Relaxed structures from a DFT study of these cases:
- the etch step (*Ge)2(*SiH)SiH + H2O2(g) → (*Ge)(*SiH)SiH(OH) + *Ge(OH) (H2O2 breaking the Si-Ge back bond; Ge in place of two of the site's Si neighbours) on Si(100)-(2×1), with one H on each dimer atom
- the etch step H2O2(g) → H2O (near the surface, with no covalent bond to it) + O (on a further Si and a further Si), with the surface's Si-Si parted (the first reaction of H2O2 near the Si-Ge back bond of (*Ge)2(*SiH)SiH; Ge in place of two of the site's Si neighbours) on Si(100)-(2×1), with one H on each dimer atom

They can include metastable forms and reference structures, such as a clean host or a free molecule. Learned potentials proposed many of the starting structures, and made any amorphous part.

A slab (Ge2H26O2Si54), relaxed in r2SCAN+rVV10 with the first 32 atoms held:
84
Lattice="10.8715 0 0 0 10.8715 0 0 0 25" pbc="T T F"
H 0.806 0.806 6.005
H 6.239 0.804 6
H 1.912 1.912 6.005
H 7.35 1.914 6
H 3.524 3.524 6.005
H 8.957 3.522 6
H 4.63 4.63 6.005
H 10.068 4.632 6
H 0.804 6.239 6
H 6.242 6.242 6.005
H 7.348 7.348 6.005
H 1.914 7.35 6
H 3.522 8.957 6
H 8.959 8.959 6.005
H 4.632 10.068 6
H 10.066 10.066 6.005
Si 0 0 6.928
Si 5.436 0 6.928
Si 2.718 2.718 6.928
Si 8.154 2.718 6.928
Si 0 5.436 6.928
Si 5.436 5.436 6.928
Si 2.718 8.154 6.928
Si 8.154 8.154 6.928
Si 4.077 1.359 8.287
Si 9.513 1.359 8.287
Si 1.359 4.077 8.287
Si 6.795 4.077 8.287
Si 4.077 6.795 8.287
Si 9.513 6.795 8.287
Si 1.359 9.513 8.287
Si 6.795 9.513 8.287
Si 8.131 0.023 9.644
Si 5.46 2.694 9.643
Si 10.85 2.743 9.645
Si 8.176 5.414 9.643
Si 2.694 5.458 9.645
Si 0.02 8.133 9.64
Si 5.413 8.175 9.645
Si 2.741 10.849 9.642
Si 1.361 1.359 10.918
Si 4.079 4.074 10.918
Si 6.797 6.795 10.921
Si 9.51 9.51 10.919
Si 6.796 1.359 11.085
Si 9.515 4.082 11.083
Si 1.351 6.795 11.079
Si 4.075 9.513 11.082
Si 10.869 0.002 12.23
Si 2.733 2.703 12.232
Si 5.444 5.427 12.229
Si 8.158 8.149 12.242
Si 8.16 2.721 12.483
Si 10.855 5.457 12.485
Si 2.694 8.167 12.471
Si 5.438 10.866 12.484
Si 9.58 1.275 13.722
Si 4.009 1.426 13.727
Si 6.723 4.149 13.721
Si 9.441 6.88 13.749
Si 6.878 9.442 13.724
Si 1.271 9.588 13.722
Ge 1.432 4.009 13.757
Ge 4.141 6.73 13.755
Si 2.226 0.482 14.946
Si 7.64 5.949 14.936
Si 8.659 10.368 14.945
Si 0.504 2.156 14.95
Si 4.954 3.204 14.952
Si 3.258 4.901 15.012
Si 5.967 7.671 14.967
Si 10.364 8.671 14.963
H 2.6 0.101 16.339
H 5.36 2.805 16.333
O 10.858 5.427 16.323
H 7.963 5.547 16.344
H 8.272 10.761 16.333
H 0.127 2.518 16.358
H 2.909 5.26 16.414
H 5.603 8.042 16.366
H 10.745 8.314 16.358
H 0.12 4.481 16.49
H 9.414 5.974 17.397
O 10.355 5.866 17.609

A slab (Ge2H26O2Si54), relaxed in r2SCAN+rVV10 with the first 32 atoms held:
84
Lattice="10.8715 0 0 0 10.8715 0 0 0 25" pbc="T T F"
H 0.806 0.806 6.005
H 6.239 0.804 6
H 1.912 1.912 6.005
H 7.35 1.914 6
H 3.524 3.524 6.005
H 8.957 3.522 6
H 4.63 4.63 6.005
H 10.068 4.632 6
H 0.804 6.239 6
H 6.242 6.242 6.005
H 7.348 7.348 6.005
H 1.914 7.35 6
H 3.522 8.957 6
H 8.959 8.959 6.005
H 4.632 10.068 6
H 10.066 10.066 6.005
Si 0 0 6.928
Si 5.436 0 6.928
Si 2.718 2.718 6.928
Si 8.154 2.718 6.928
Si 0 5.436 6.928
Si 5.436 5.436 6.928
Si 2.718 8.154 6.928
Si 8.154 8.154 6.928
Si 4.077 1.359 8.287
Si 9.513 1.359 8.287
Si 1.359 4.077 8.287
Si 6.795 4.077 8.287
Si 4.077 6.795 8.287
Si 9.513 6.795 8.287
Si 1.359 9.513 8.287
Si 6.795 9.513 8.287
Si 8.131 0.023 9.644
Si 5.46 2.693 9.643
Si 10.85 2.741 9.645
Si 8.177 5.413 9.641
Si 2.696 5.459 9.646
Si 0.021 8.134 9.64
Si 5.411 8.176 9.645
Si 2.74 10.849 9.642
Si 1.359 1.357 10.92
Si 4.08 4.074 10.918
Si 6.796 6.793 10.916
Si 9.515 9.516 10.919
Si 6.795 1.358 11.087
Si 9.512 4.078 11.082
Si 1.357 6.801 11.079
Si 4.072 9.511 11.084
Si 2.729 2.707 12.229
Si 5.45 5.422 12.229
Si 8.152 8.156 12.229
Si 0.005 10.869 12.241
Si 8.16 2.716 12.486
Si 10.855 5.46 12.472
Si 2.693 8.172 12.485
Si 5.431 10.867 12.484
Si 9.586 1.276 13.727
Si 3.997 1.425 13.726
Si 6.728 4.147 13.726
Si 9.436 6.886 13.725
Si 6.878 9.446 13.72
Si 1.273 9.59 13.749
Ge 1.416 4.005 13.752
Ge 4.146 6.727 13.754
Si 4.954 3.194 14.948
Si 7.668 5.932 14.948
Si 8.657 10.366 14.946
Si 2.213 0.501 14.962
Si 0.489 2.176 14.973
Si 3.258 4.89 14.986
Si 5.994 7.655 14.952
Si 10.357 8.665 14.964
H 5.343 2.805 16.336
H 8.051 5.556 16.341
H 8.262 10.752 16.333
H 2.608 0.145 16.354
H 0.11 2.555 16.366
H 2.902 5.213 16.405
H 5.624 8.038 16.356
O 2.662 8.101 16.35
H 10.711 8.28 16.358
H 3.602 8.264 16.523
H 2.191 6.65 17.452
O 2.228 7.601 17.639

A slab (Ge2H26O2Si54), relaxed in r2SCAN+rVV10 with the first 32 atoms held:
84
Lattice="10.8715 0 0 0 10.8715 0 0 0 25" pbc="T T F"
H 0.806 0.806 6.005
H 6.239 0.804 6
H 1.912 1.912 6.005
H 7.35 1.914 6
H 3.524 3.524 6.005
H 8.957 3.522 6
H 4.63 4.63 6.005
H 10.068 4.632 6
H 0.804 6.239 6
H 6.242 6.242 6.005
H 7.348 7.348 6.005
H 1.914 7.35 6
H 3.522 8.957 6
H 8.959 8.959 6.005
H 4.632 10.068 6
H 10.066 10.066 6.005
Si 0 0 6.928
Si 5.436 0 6.928
Si 2.718 2.718 6.928
Si 8.154 2.718 6.928
Si 0 5.436 6.928
Si 5.436 5.436 6.928
Si 2.718 8.154 6.928
Si 8.154 8.154 6.928
Si 4.077 1.359 8.287
Si 9.513 1.359 8.287
Si 1.359 4.077 8.287
Si 6.795 4.077 8.287
Si 4.077 6.795 8.287
Si 9.513 6.795 8.287
Si 1.359 9.513 8.287
Si 6.795 9.513 8.287
Si 8.129 0.024 9.644
Si 5.459 2.694 9.644
Si 10.85 2.743 9.644
Si 8.177 5.414 9.642
Si 2.696 5.456 9.645
Si 0.021 8.131 9.641
Si 5.412 8.176 9.644
Si 2.74 10.849 9.641
Si 1.363 1.362 10.917
Si 4.077 4.072 10.922
Si 6.794 6.793 10.919
Si 9.511 9.512 10.916
Si 6.795 1.359 11.087
Si 9.515 4.082 11.084
Si 1.355 6.794 11.079
Si 4.075 9.514 11.081
Si 10.868 0.006 12.226
Si 2.724 2.71 12.238
Si 5.444 5.425 12.231
Si 8.151 8.154 12.235
Si 8.161 2.721 12.484
Si 10.862 5.451 12.484
Si 2.7 8.165 12.471
Si 5.433 10.87 12.486
Si 9.591 1.284 13.722
Si 4.003 1.43 13.729
Si 6.721 4.146 13.724
Si 9.438 6.879 13.731
Si 6.874 9.443 13.724
Si 1.28 9.597 13.714
Ge 1.425 4.006 13.777
Ge 4.142 6.725 13.759
Si 2.216 0.492 14.949
Si 7.644 5.947 14.934
Si 10.354 8.684 14.928
Si 8.652 10.38 14.936
Si 0.494 2.168 14.983
Si 4.947 3.207 14.957
Si 3.249 4.904 15.021
Si 5.97 7.67 14.971
H 2.599 0.085 16.334
H 5.356 2.805 16.335
H 8.022 5.555 16.334
H 10.731 8.363 16.341
H 8.28 10.754 16.333
H 0.108 2.507 16.382
H 2.903 5.277 16.42
O 0.071 5.455 16.389
H 5.609 8.04 16.372
H 9.997 5.307 16.546
H 0.5 6.99 17.39
O 0.466 6.055 17.647

A slab (Ge2H26O2Si54), relaxed in r2SCAN+rVV10 with the first 32 atoms held:
84
Lattice="10.8715 0 0 0 10.8715 0 0 0 25" pbc="T T F"
H 0.806 0.806 6.005
H 6.239 0.804 6
H 1.912 1.912 6.005
H 7.35 1.914 6
H 3.524 3.524 6.005
H 8.957 3.522 6
H 4.63 4.63 6.005
H 10.068 4.632 6
H 0.804 6.239 6
H 6.242 6.242 6.005
H 7.348 7.348 6.005
H 1.914 7.35 6
H 3.522 8.957 6
H 8.959 8.959 6.005
H 4.632 10.068 6
H 10.066 10.066 6.005
Si 0 0 6.928
Si 5.436 0 6.928
Si 2.718 2.718 6.928
Si 8.154 2.718 6.928
Si 0 5.436 6.928
Si 5.436 5.436 6.928
Si 2.718 8.154 6.928
Si 8.154 8.154 6.928
Si 4.077 1.359 8.287
Si 9.513 1.359 8.287
Si 1.359 4.077 8.287
Si 6.795 4.077 8.287
Si 4.077 6.795 8.287
Si 9.513 6.795 8.287
Si 1.359 9.513 8.287
Si 6.795 9.513 8.287
Si 8.128 0.026 9.642
Si 5.455 2.694 9.642
Si 10.853 2.742 9.649
Si 2.699 5.455 9.644
Si 0.025 8.124 9.634
Si 5.414 8.17 9.644
Si 2.732 10.868 9.635
Si 8.175 5.412 9.656
Si 1.365 1.371 10.937
Si 4.051 4.047 10.925
Si 6.772 6.779 10.943
Si 9.514 9.505 10.897
Si 4.088 9.543 11.05
Si 6.796 1.37 11.082
Si 9.531 4.084 11.095
Si 1.355 6.785 11.075
Si 8.165 8.146 12.221
Si 10.861 10.866 12.217
Si 2.72 2.712 12.287
Si 5.432 5.352 12.256
Si 2.676 8.224 12.413
Si 5.434 0.011 12.48
Si 8.162 2.726 12.481
Si 0.028 5.433 12.509
Ge 4.276 6.92 13.628
Si 9.573 1.267 13.7
Si 9.458 6.878 13.712
Si 6.929 9.488 13.69
Si 1.277 9.605 13.717
Si 4.023 1.428 13.755
Si 6.737 4.134 13.766
Ge 1.442 3.998 13.85
Si 0.455 2.137 14.947
Si 7.689 5.947 14.943
Si 6.082 7.727 14.942
Si 10.373 8.663 14.937
Si 8.685 10.376 14.938
Si 2.206 0.497 14.952
Si 5.044 3.126 15.043
O 3.344 6.101 15.073
Si 3.061 4.305 15.657
H 3.419 6.641 15.873
H 2.591 2.943 16.222
H 2.567 0.075 16.337
H 0.047 2.479 16.342
H 5.617 2.52 16.287
H 8.061 5.588 16.343
H 5.563 8.069 16.302
H 10.758 8.28 16.328
H 8.28 10.752 16.324
O 2.914 5.091 17.136
H 2.655 4.494 17.841

A slab (Ge2H26O2Si54), relaxed in r2SCAN+rVV10 with the first 32 atoms held:
84
Lattice="10.8715 0 0 0 10.8715 0 0 0 25" pbc="T T F"
H 0.806 0.806 6.005
H 6.239 0.804 6
H 1.912 1.912 6.005
H 7.35 1.914 6
H 3.524 3.524 6.005
H 8.957 3.522 6
H 4.63 4.63 6.005
H 10.068 4.632 6
H 0.804 6.239 6
H 6.242 6.242 6.005
H 7.348 7.348 6.005
H 1.914 7.35 6
H 3.522 8.957 6
H 8.959 8.959 6.005
H 4.632 10.068 6
H 10.066 10.066 6.005
Si 0 0 6.928
Si 5.436 0 6.928
Si 2.718 2.718 6.928
Si 8.154 2.718 6.928
Si 0 5.436 6.928
Si 5.436 5.436 6.928
Si 2.718 8.154 6.928
Si 8.154 8.154 6.928
Si 4.077 1.359 8.287
Si 9.513 1.359 8.287
Si 1.359 4.077 8.287
Si 6.795 4.077 8.287
Si 4.077 6.795 8.287
Si 9.513 6.795 8.287
Si 1.359 9.513 8.287
Si 6.795 9.513 8.287
Si 8.129 0.024 9.643
Si 5.459 2.694 9.644
Si 10.85 2.743 9.645
Si 8.177 5.413 9.642
Si 2.696 5.457 9.645
Si 0.021 8.131 9.641
Si 5.412 8.176 9.644
Si 2.74 10.849 9.641
Si 1.363 1.361 10.917
Si 4.077 4.072 10.922
Si 6.794 6.792 10.918
Si 9.511 9.511 10.916
Si 6.795 1.359 11.087
Si 9.515 4.082 11.084
Si 1.355 6.794 11.079
Si 4.075 9.514 11.082
Si 10.868 0.005 12.226
Si 2.724 2.71 12.238
Si 5.444 5.425 12.231
Si 8.151 8.154 12.234
Si 8.16 2.721 12.483
Si 10.862 5.452 12.485
Si 2.7 8.164 12.472
Si 5.433 10.87 12.486
Si 9.59 1.284 13.722
Si 4.003 1.43 13.729
Si 6.721 4.146 13.723
Si 9.438 6.879 13.732
Si 6.873 9.442 13.722
Si 1.279 9.596 13.716
Ge 1.426 4.006 13.776
Ge 4.143 6.725 13.76
Si 2.216 0.492 14.949
Si 7.643 5.946 14.934
Si 10.352 8.684 14.928
Si 8.651 10.381 14.935
Si 0.494 2.168 14.981
Si 4.948 3.207 14.956
Si 3.25 4.904 15.022
Si 5.97 7.67 14.971
H 2.599 0.088 16.334
H 5.358 2.803 16.334
H 8.022 5.554 16.333
H 10.727 8.368 16.343
H 8.278 10.754 16.333
H 0.106 2.508 16.38
H 2.905 5.277 16.421
O 0.084 5.462 16.371
H 5.613 8.041 16.372
H 10.025 5.236 16.526
H 0.394 6.999 17.413
O 0.439 6.057 17.643

A slab (Ge2H26O2Si54), relaxed in r2SCAN+rVV10 with the first 32 atoms held:
84
Lattice="10.8715 0 0 0 10.8715 0 0 0 25" pbc="T T F"
H 0.806 0.806 6.005
H 6.239 0.804 6
H 1.912 1.912 6.005
H 7.35 1.914 6
H 3.524 3.524 6.005
H 8.957 3.522 6
H 4.63 4.63 6.005
H 10.068 4.632 6
H 0.804 6.239 6
H 6.242 6.242 6.005
H 7.348 7.348 6.005
H 1.914 7.35 6
H 3.522 8.957 6
H 8.959 8.959 6.005
H 4.632 10.068 6
H 10.066 10.066 6.005
Si 0 0 6.928
Si 5.436 0 6.928
Si 2.718 2.718 6.928
Si 8.154 2.718 6.928
Si 0 5.436 6.928
Si 5.436 5.436 6.928
Si 2.718 8.154 6.928
Si 8.154 8.154 6.928
Si 4.077 1.359 8.287
Si 9.513 1.359 8.287
Si 1.359 4.077 8.287
Si 6.795 4.077 8.287
Si 4.077 6.795 8.287
Si 9.513 6.795 8.287
Si 1.359 9.513 8.287
Si 6.795 9.513 8.287
Si 8.131 0.023 9.645
Si 5.46 2.693 9.643
Si 10.85 2.741 9.645
Si 8.177 5.413 9.641
Si 2.696 5.459 9.645
Si 0.021 8.134 9.64
Si 5.411 8.176 9.645
Si 2.74 10.849 9.642
Si 1.359 1.356 10.92
Si 4.08 4.075 10.918
Si 6.796 6.794 10.917
Si 9.515 9.516 10.92
Si 6.795 1.358 11.087
Si 9.511 4.078 11.082
Si 1.357 6.802 11.079
Si 4.072 9.511 11.084
Si 2.73 2.707 12.228
Si 5.45 5.423 12.229
Si 8.151 8.157 12.231
Si 0.005 10.869 12.241
Si 8.16 2.715 12.486
Si 10.854 5.46 12.471
Si 2.693 8.173 12.485
Si 5.431 10.867 12.485
Si 9.585 1.275 13.726
Si 3.997 1.425 13.726
Ge 1.416 4.005 13.749
Si 6.728 4.147 13.725
Si 9.436 6.886 13.725
Si 6.878 9.445 13.723
Ge 4.147 6.729 13.755
Si 1.274 9.59 13.75
Si 4.953 3.196 14.947
Si 7.669 5.931 14.947
Si 8.659 10.365 14.947
Si 2.211 0.505 14.961
Si 0.487 2.178 14.972
Si 3.256 4.89 14.983
Si 5.994 7.653 14.956
Si 10.359 8.663 14.965
H 5.342 2.807 16.336
H 8.048 5.553 16.34
O 2.678 8.154 16.345
H 8.266 10.753 16.334
H 2.606 0.155 16.355
H 0.109 2.558 16.365
H 2.893 5.209 16.401
H 5.624 8.034 16.36
H 10.714 8.278 16.359
H 3.605 8.403 16.481
H 2.357 6.652 17.429
O 2.356 7.598 17.644

A slab (Ge2H26O2Si54), relaxed in r2SCAN+rVV10 with the first 32 atoms held:
84
Lattice="10.8715 0 0 0 10.8715 0 0 0 25" pbc="T T F"
H 0.806 0.806 6.005
H 6.239 0.804 6
H 1.912 1.912 6.005
H 7.35 1.914 6
H 3.524 3.524 6.005
H 8.957 3.522 6
H 4.63 4.63 6.005
H 10.068 4.632 6
H 0.804 6.239 6
H 6.242 6.242 6.005
H 7.348 7.348 6.005
H 1.914 7.35 6
H 3.522 8.957 6
H 8.959 8.959 6.005
H 4.632 10.068 6
H 10.066 10.066 6.005
Si 0 0 6.928
Si 5.436 0 6.928
Si 2.718 2.718 6.928
Si 8.154 2.718 6.928
Si 0 5.436 6.928
Si 5.436 5.436 6.928
Si 2.718 8.154 6.928
Si 8.154 8.154 6.928
Si 4.077 1.359 8.287
Si 9.513 1.359 8.287
Si 1.359 4.077 8.287
Si 6.795 4.077 8.287
Si 4.077 6.795 8.287
Si 9.513 6.795 8.287
Si 1.359 9.513 8.287
Si 6.795 9.513 8.287
Si 8.128 0.025 9.643
Si 5.458 2.694 9.644
Si 10.851 2.742 9.645
Si 8.178 5.413 9.642
Si 2.697 5.456 9.645
Si 0.021 8.131 9.639
Si 5.412 8.177 9.644
Si 2.741 10.851 9.643
Si 1.363 1.362 10.922
Si 4.078 4.073 10.924
Si 6.795 6.793 10.916
Si 9.51 9.512 10.913
Si 6.792 1.359 11.088
Si 9.513 4.078 11.083
Si 1.356 6.795 11.077
Si 4.077 9.517 11.083
Si 10.869 0 12.225
Si 2.728 2.709 12.245
Si 5.448 5.425 12.23
Si 8.149 8.157 12.23
Si 5.433 -0.001 12.494
Si 8.154 2.72 12.483
Si 10.859 5.452 12.479
Si 2.702 8.166 12.469
Si 9.581 1.274 13.714
Si 4.006 1.435 13.744
Si 6.723 4.149 13.727
Si 9.432 6.878 13.722
Si 6.876 9.439 13.728
Si 1.274 9.586 13.715
Ge 1.429 4.015 13.778
Ge 4.147 6.728 13.753
Si 2.21 0.486 14.945
Si 7.657 5.939 14.947
Si 10.362 8.663 14.942
Si 8.661 10.366 14.941
Si 0.488 2.161 14.958
Si 4.953 3.214 14.971
Si 3.26 4.915 15.026
Si 5.979 7.66 14.97
H 2.583 0.068 16.333
H 0.045 2.505 16.349
H 5.383 2.811 16.34
H 8.05 5.554 16.336
H 10.743 8.285 16.335
H 8.286 10.752 16.334
H 2.894 5.324 16.409
H 5.61 8.039 16.366
O 2.708 2.774 17.425
H 0.958 3.418 17.666
H 2.748 1.915 17.871
O 1.737 3.466 18.245

A slab (Ge2H26O2Si54), relaxed in r2SCAN+rVV10 with the first 32 atoms held:
84
Lattice="10.8715 0 0 0 10.8715 0 0 0 25" pbc="T T F"
H 0.806 0.806 6.005
H 6.239 0.804 6
H 1.912 1.912 6.005
H 7.35 1.914 6
H 3.524 3.524 6.005
H 8.957 3.522 6
H 4.63 4.63 6.005
H 10.068 4.632 6
H 0.804 6.239 6
H 6.242 6.242 6.005
H 7.348 7.348 6.005
H 1.914 7.35 6
H 3.522 8.957 6
H 8.959 8.959 6.005
H 4.632 10.068 6
H 10.066 10.066 6.005
Si 0 0 6.928
Si 5.436 0 6.928
Si 2.718 2.718 6.928
Si 8.154 2.718 6.928
Si 0 5.436 6.928
Si 5.436 5.436 6.928
Si 2.718 8.154 6.928
Si 8.154 8.154 6.928
Si 4.077 1.359 8.287
Si 9.513 1.359 8.287
Si 1.359 4.077 8.287
Si 6.795 4.077 8.287
Si 4.077 6.795 8.287
Si 9.513 6.795 8.287
Si 1.359 9.513 8.287
Si 6.795 9.513 8.287
Si 8.13 0.024 9.644
Si 5.46 2.694 9.643
Si 10.85 2.741 9.644
Si 8.175 5.414 9.642
Si 2.697 5.458 9.645
Si 0.022 8.133 9.64
Si 5.412 8.175 9.645
Si 2.741 10.848 9.642
Si 1.36 1.357 10.918
Si 4.082 4.076 10.919
Si 6.791 6.791 10.92
Si 9.511 9.513 10.917
Si 6.794 1.358 11.087
Si 9.511 4.078 11.081
Si 1.36 6.802 11.079
Si 4.075 9.511 11.084
Si 10.87 0.001 12.234
Si 2.729 2.709 12.227
Si 5.441 5.428 12.238
Si 8.147 8.158 12.23
Si 8.155 2.72 12.486
Si 10.86 5.457 12.468
Si 2.705 8.165 12.485
Si 5.436 10.864 12.487
Si 9.584 1.281 13.723
Si 4.007 1.432 13.722
Si 6.725 4.153 13.728
Si 9.429 6.873 13.716
Si 6.871 9.433 13.73
Si 1.281 9.593 13.732
Ge 1.427 4.013 13.751
Ge 4.151 6.732 13.778
Si 2.206 0.515 14.934
Si 10.345 8.671 14.927
Si 8.649 10.374 14.941
Si 0.485 2.188 14.964
Si 4.95 3.204 14.953
Si 3.252 4.899 15.012
Si 7.659 5.94 14.952
Si 5.981 7.661 14.991
H 2.589 0.184 16.344
H 5.346 2.797 16.334
H 8.066 5.549 16.334
H 10.711 8.284 16.331
H 8.282 10.745 16.34
H 0.114 2.55 16.364
H 2.877 5.23 16.416
H 5.629 8.043 16.387
O 2.755 8.148 16.371
H 1.807 7.994 16.509
H 3.163 9.663 17.409
O 3.126 8.723 17.648

A slab (Ge2H26O2Si54), relaxed in r2SCAN+rVV10 with the first 32 atoms held:
84
Lattice="10.8715 0 0 0 10.8715 0 0 0 27.5" pbc="T T F"
H 0.806 0.806 6.005
H 6.239 0.804 6
H 1.912 1.912 6.005
H 7.35 1.914 6
H 3.524 3.524 6.005
H 8.957 3.522 6
H 4.63 4.63 6.005
H 10.068 4.632 6
H 0.804 6.239 6
H 6.242 6.242 6.005
H 7.348 7.348 6.005
H 1.914 7.35 6
H 3.522 8.957 6
H 8.959 8.959 6.005
H 4.632 10.068 6
H 10.066 10.066 6.005
Si 0 0 6.928
Si 5.436 0 6.928
Si 2.718 2.718 6.928
Si 8.154 2.718 6.928
Si 0 5.436 6.928
Si 5.436 5.436 6.928
Si 2.718 8.154 6.928
Si 8.154 8.154 6.928
Si 4.077 1.359 8.287
Si 9.513 1.359 8.287
Si 1.359 4.077 8.287
Si 6.795 4.077 8.287
Si 4.077 6.795 8.287
Si 9.513 6.795 8.287
Si 1.359 9.513 8.287
Si 6.795 9.513 8.287
Si 8.129 0.024 9.643
Si 5.459 2.694 9.644
Si 10.85 2.743 9.645
Si 8.177 5.413 9.642
Si 2.696 5.457 9.645
Si 0.021 8.131 9.641
Si 5.412 8.176 9.644
Si 2.74 10.849 9.641
Si 1.363 1.361 10.917
Si 4.077 4.072 10.921
Si 6.794 6.792 10.918
Si 9.511 9.512 10.916
Si 6.795 1.359 11.086
Si 9.515 4.082 11.084
Si 1.355 6.794 11.079
Si 4.075 9.514 11.082
Si 10.868 0.005 12.226
Si 2.724 2.71 12.238
Si 5.444 5.425 12.231
Si 8.151 8.154 12.234
Si 8.16 2.721 12.483
Si 10.862 5.452 12.485
Si 2.7 8.164 12.472
Si 5.433 10.87 12.486
Si 9.59 1.284 13.722
Si 4.003 1.43 13.729
Si 6.721 4.146 13.723
Si 9.438 6.879 13.732
Si 6.873 9.442 13.722
Si 1.279 9.596 13.716
Ge 1.426 4.006 13.776
Ge 4.143 6.725 13.76
Si 2.216 0.492 14.949
Si 7.643 5.946 14.934
Si 10.352 8.684 14.928
Si 8.651 10.381 14.935
Si 0.494 2.168 14.981
Si 4.948 3.207 14.956
Si 3.25 4.904 15.022
Si 5.97 7.67 14.971
H 2.599 0.088 16.334
H 5.358 2.803 16.334
H 8.022 5.554 16.333
H 10.727 8.367 16.343
H 8.278 10.754 16.333
H 0.106 2.507 16.38
H 2.904 5.276 16.421
O 0.082 5.462 16.369
H 5.613 8.041 16.372
H 10.021 5.24 16.521
H 0.396 6.996 17.414
O 0.436 6.053 17.643

A slab (Ge2H26O2Si54), relaxed in r2SCAN+rVV10 with the first 32 atoms held:
84
Lattice="10.8715 0 0 0 10.8715 0 0 0 27.5" pbc="T T F"
H 0.806 0.806 6.005
H 6.239 0.804 6
H 1.912 1.912 6.005
H 7.35 1.914 6
H 3.524 3.524 6.005
H 8.957 3.522 6
H 4.63 4.63 6.005
H 10.068 4.632 6
H 0.804 6.239 6
H 6.242 6.242 6.005
H 7.348 7.348 6.005
H 1.914 7.35 6
H 3.522 8.957 6
H 8.959 8.959 6.005
H 4.632 10.068 6
H 10.066 10.066 6.005
Si 0 0 6.928
Si 5.436 0 6.928
Si 2.718 2.718 6.928
Si 8.154 2.718 6.928
Si 0 5.436 6.928
Si 5.436 5.436 6.928
Si 2.718 8.154 6.928
Si 8.154 8.154 6.928
Si 4.077 1.359 8.287
Si 9.513 1.359 8.287
Si 1.359 4.077 8.287
Si 6.795 4.077 8.287
Si 4.077 6.795 8.287
Si 9.513 6.795 8.287
Si 1.359 9.513 8.287
Si 6.795 9.513 8.287
Si 8.131 0.023 9.644
Si 5.46 2.694 9.643
Si 10.85 2.743 9.645
Si 8.176 5.414 9.643
Si 2.694 5.458 9.645
Si 0.02 8.133 9.64
Si 5.413 8.175 9.645
Si 2.741 10.849 9.642
Si 1.361 1.359 10.918
Si 4.079 4.074 10.918
Si 6.798 6.795 10.921
Si 9.51 9.51 10.92
Si 6.796 1.359 11.085
Si 9.514 4.082 11.084
Si 1.351 6.796 11.078
Si 4.075 9.513 11.082
Si 10.869 0.003 12.23
Si 2.733 2.703 12.232
Si 5.444 5.427 12.229
Si 8.158 8.149 12.242
Si 8.16 2.721 12.483
Si 10.854 5.457 12.485
Si 2.694 8.167 12.471
Si 5.438 10.866 12.484
Si 9.58 1.276 13.723
Si 4.009 1.426 13.727
Si 6.722 4.149 13.722
Si 9.441 6.879 13.75
Si 6.878 9.442 13.725
Si 1.27 9.588 13.722
Ge 1.432 4.009 13.756
Ge 4.14 6.73 13.754
Si 2.226 0.482 14.945
Si 7.639 5.949 14.936
Si 8.659 10.367 14.946
Si 0.505 2.156 14.951
Si 4.953 3.203 14.952
Si 3.258 4.901 15.011
Si 5.967 7.671 14.966
Si 10.365 8.67 14.964
H 2.601 0.1 16.339
H 5.358 2.805 16.333
O 10.852 5.427 16.323
H 7.958 5.547 16.345
H 8.273 10.759 16.334
H 0.132 2.519 16.359
H 2.908 5.261 16.413
H 5.603 8.042 16.366
H 10.748 8.314 16.358
H 0.133 4.485 16.498
H 9.392 5.944 17.39
O 10.336 5.865 17.604

A slab (Ge2H26O2Si54), relaxed in r2SCAN+rVV10 with the first 32 atoms held:
84
Lattice="10.8715 0 0 0 10.8715 0 0 0 27.5" pbc="T T F"
H 0.806 0.806 6.005
H 6.239 0.804 6
H 1.912 1.912 6.005
H 7.35 1.914 6
H 3.524 3.524 6.005
H 8.957 3.522 6
H 4.63 4.63 6.005
H 10.068 4.632 6
H 0.804 6.239 6
H 6.242 6.242 6.005
H 7.348 7.348 6.005
H 1.914 7.35 6
H 3.522 8.957 6
H 8.959 8.959 6.005
H 4.632 10.068 6
H 10.066 10.066 6.005
Si 0 0 6.928
Si 5.436 0 6.928
Si 2.718 2.718 6.928
Si 8.154 2.718 6.928
Si 0 5.436 6.928
Si 5.436 5.436 6.928
Si 2.718 8.154 6.928
Si 8.154 8.154 6.928
Si 4.077 1.359 8.287
Si 9.513 1.359 8.287
Si 1.359 4.077 8.287
Si 6.795 4.077 8.287
Si 4.077 6.795 8.287
Si 9.513 6.795 8.287
Si 1.359 9.513 8.287
Si 6.795 9.513 8.287
Si 8.131 0.023 9.644
Si 5.46 2.693 9.643
Si 10.85 2.741 9.645
Si 8.177 5.413 9.641
Si 2.696 5.459 9.645
Si 0.021 8.134 9.64
Si 5.411 8.176 9.645
Si 2.74 10.849 9.642
Si 1.359 1.357 10.92
Si 4.08 4.074 10.918
Si 6.796 6.793 10.916
Si 9.515 9.516 10.919
Si 6.795 1.358 11.087
Si 9.512 4.078 11.082
Si 1.357 6.801 11.079
Si 4.072 9.511 11.084
Si 2.729 2.707 12.229
Si 5.45 5.422 12.229
Si 8.152 8.156 12.23
Si 0.005 10.869 12.241
Si 8.16 2.716 12.486
Si 10.855 5.46 12.472
Si 2.693 8.173 12.485
Si 5.431 10.867 12.484
Si 9.586 1.276 13.727
Si 3.997 1.425 13.726
Si 6.728 4.147 13.726
Si 9.436 6.886 13.725
Si 6.878 9.446 13.72
Si 1.273 9.59 13.749
Ge 1.417 4.005 13.752
Ge 4.146 6.727 13.754
Si 4.954 3.194 14.948
Si 7.668 5.932 14.948
Si 8.657 10.366 14.946
Si 2.212 0.502 14.962
Si 0.489 2.176 14.973
Si 3.258 4.89 14.986
Si 5.994 7.655 14.952
Si 10.357 8.665 14.964
H 5.343 2.805 16.336
H 8.051 5.556 16.341
O 2.662 8.103 16.349
H 8.262 10.752 16.333
H 2.607 0.146 16.354
H 0.11 2.556 16.366
H 2.901 5.212 16.405
H 5.624 8.038 16.356
H 10.711 8.28 16.359
H 3.603 8.271 16.519
H 2.201 6.653 17.454
O 2.234 7.605 17.64
